Relaxed point defects in InAl3P4 (P-43m)

Each is one defect in a periodic cell, named by the atoms that it adds and removes. Nearby atoms may have rearranged, and its site needn't be the most stable one. Unless it was free, the lattice is the bulk crystal's, which may come from another functional.

Si in place of one P atom (Al18In6P23Si, charge +3), loosely relaxed in HSE06:
48
Lattice="-5.5803 -5.5803 5.5803 -5.5803 5.5803 5.5803 -5.5803 0 -11.1606" pbc="T T T"
P -7.093 -1.48 -9.645
P -9.715 -1.505 -6.986
P -7.192 1.382 -6.938
In -5.437 0.144 -5.662
Al -8.226 -2.629 -5.506
Al -8.491 2.756 -5.546
P -6.841 -1.273 -4.202
P -9.766 1.431 -4.107
Si -9.143 -3.423 -3.255
Al -8.265 0.081 -2.885
Al -2.802 0.003 -2.801
Al -11.21 2.734 -2.788
Al -5.537 2.753 -2.816
Al -11.49 -2.823 -2.648
P -7.264 -4.012 -1.783
P -9.589 -1.532 -1.67
P -4.116 -1.486 -1.494
P -6.994 1.469 -1.475
P -12.695 1.464 -1.444
P -9.762 4.01 -1.404
In -11.207 -0.009 -0.096
Al -8.341 -2.74 -0.001
In -5.552 -0.009 -0.044
Al -8.35 2.715 0.002
P -9.614 -4.066 1.433
P -12.569 -1.55 1.353
P -6.99 -1.449 1.425
P -9.694 1.356 1.381
P -4.147 1.445 1.448
P -7.082 4.118 1.443
Al -11.089 2.832 2.634
Al -5.584 -2.781 2.795
Al -8.333 -0.011 2.758
Al -2.883 -0.028 2.806
Al -5.6 2.773 2.77
Al -13.744 -0.442 3.005
P -7.077 -4.069 4.122
P -9.695 -1.453 4.062
P -7.039 1.447 4.109
In -5.845 5.378 5.398
Al -8.378 2.771 5.545
Al -8.424 -2.778 5.603
In -11.097 -0.126 5.627
In -5.594 -0.014 5.564
P -7.077 -1.438 7.032
P -9.761 1.483 6.993
Al -8.427 0.033 8.345
P -9.709 -1.44 9.698

Si in place of one P atom (Al18In6P23Si, charge +2, atomic moments summing to 0.4 μB), loosely relaxed in HSE06:
48
Lattice="-5.5803 -5.5803 5.5803 -5.5803 5.5803 5.5803 -5.5803 0 -11.1606" pbc="T T T"
P -7.07 -1.476 -9.648
P -9.703 -1.472 -7.025
P -7.087 1.437 -7.008
Al -8.232 -2.701 -5.614
In -5.504 0.088 -5.607
Al -8.401 2.754 -5.566
P -6.952 -1.346 -4.161
P -9.721 1.439 -4.134
Si -9.271 -3.872 -3.686
Al -5.56 -2.744 -2.864
Al -8.343 0.033 -2.819
Al -2.781 -0.002 -2.782
Al -11.165 2.739 -2.804
Al -5.539 2.748 -2.784
Al -11.299 -2.739 -2.678
P -7.237 -4.045 -1.685
P -4.128 -1.455 -1.465
P -15.243 -1.443 -1.463
P -9.695 -1.424 -1.485
P -12.637 1.447 -1.499
P -7.021 1.455 -1.458
P -9.763 4.007 -1.371
Al -8.389 -2.744 -0.006
In -11.189 0.037 -0.019
In -5.569 0.007 -0.005
Al -8.352 2.725 0.036
P -12.549 -1.541 1.396
P -7.023 -1.453 1.437
P -7.054 4.141 1.44
P -9.638 -4.101 1.456
P -9.712 1.424 1.462
P -4.133 1.469 1.461
Al -5.572 -2.771 2.772
Al -8.357 -0.005 2.78
Al -2.832 0.009 2.801
Al -5.594 2.799 2.779
Al -13.875 -0.383 2.902
P -7.035 -4.068 4.137
P -9.707 -1.445 4.1
P -7.036 1.459 4.114
In -5.768 5.398 5.434
In -11.205 -0.025 5.517
Al -8.404 -2.766 5.603
In -5.583 -0.002 5.561
Al -8.38 2.783 5.552
P -7.048 -1.44 7.026
P -9.769 1.465 6.97
Al -8.405 0.031 8.316

Si in place of one P atom (Al18In6P23Si, charge +1), relaxed in HSE06:
48
Lattice="-5.5803 -5.5803 5.5803 -5.5803 5.5803 5.5803 -5.5803 0 -11.1606" pbc="T T T"
P -7.05 -1.463 -9.635
P -7.075 1.444 -6.996
Al -8.313 -2.738 -5.688
In -11.157 0 -5.578
In -5.541 0.009 -5.597
Al -8.362 2.772 -5.533
P -7.014 -1.45 -4.147
P -9.704 1.442 -4.124
Si -9.528 -3.963 -3.957
Al -11.32 -2.772 -2.785
Al -8.359 -0.012 -2.809
Al -2.794 -0.005 -2.804
Al -11.114 2.77 -2.777
Al -5.557 2.758 -2.782
P -7.036 -4.123 -1.48
P -9.704 -1.498 -1.509
P -4.117 -1.454 -1.457
P -12.575 1.448 -1.487
P -7.034 1.439 -1.459
P -15.227 -1.43 -1.431
P -9.683 4.078 -1.416
Al -8.367 -2.799 -0.019
In -11.146 -0.017 -0.012
In -5.577 0.001 -0.003
Al -8.347 2.759 0.026
P -9.685 -4.122 1.446
P -12.558 -1.503 1.445
P -7.05 -1.445 1.437
P -4.129 1.474 1.449
P -9.698 1.433 1.453
P -7.021 4.133 1.465
Al -5.582 -2.753 2.76
Al -13.897 -0.131 2.819
Al -8.364 0.005 2.794
Al -2.82 0.041 2.8
Al -11.148 2.784 2.77
Al -5.582 2.799 2.796
P -7.051 -4.061 4.122
P -9.71 -1.447 4.112
P -4.138 -1.426 4.091
P -7.026 1.468 4.135
In -5.799 5.405 5.408
Al -8.409 -2.749 5.592
In -11.162 -0.002 5.566
Al -8.381 2.784 5.58
P -7.09 -1.405 7.023
P -9.737 1.469 7.03
Al -8.376 0.059 8.354

Si in place of one P atom (Al18In6P23Si, atomic moments summing to 0.5 μB), relaxed in HSE06:
48
Lattice="-5.5803 -5.5803 5.5803 -5.5803 5.5803 5.5803 -5.5803 0 -11.1606" pbc="T T T"
P -7.042 -1.459 -9.678
P -7.062 1.451 -7.011
Al -8.341 -2.762 -5.653
In -11.155 -0.005 -5.583
In -5.557 0.003 -5.595
Al -8.368 2.78 -5.56
Si -9.64 -4.074 -4.08
P -7.023 -1.444 -4.142
P -9.704 1.449 -4.126
Al -11.253 -2.779 -2.793
Al -5.585 -2.791 -2.8
Al -8.367 -0.009 -2.799
Al -2.783 -0.007 -2.793
Al -11.136 2.781 -2.788
Al -5.561 2.765 -2.791
P -7.035 -4.131 -1.461
P -9.715 -1.466 -1.477
P -4.124 -1.456 -1.459
P -7.031 1.444 -1.456
P -12.587 1.453 -1.484
P -15.26 -1.444 -1.446
P -9.687 4.086 -1.428
Al -8.373 -2.791 -0.018
In -11.161 -0.006 -0.003
In -5.574 -0.001 0
Al -8.359 2.766 0.019
P -9.684 -4.131 1.448
P -7.046 -1.448 1.443
P -4.125 1.471 1.448
P -12.577 -1.496 1.452
P -9.707 1.444 1.461
P -7.024 4.126 1.459
Al -5.586 -2.767 2.776
Al -13.923 -0.083 2.8
Al -8.37 0.003 2.791
Al -2.798 0.025 2.786
Al -5.579 2.798 2.799
P -7.043 -4.097 4.121
P -9.706 -1.453 4.116
P -4.128 -1.429 4.089
P -7.032 1.46 4.129
In -5.642 5.541 5.543
Al -8.384 -2.767 5.58
In -11.156 0.002 5.575
Al -8.37 2.793 5.578
P -7.074 -1.417 7.026
P -9.72 1.47 7.034
Al -8.377 0.033 8.364
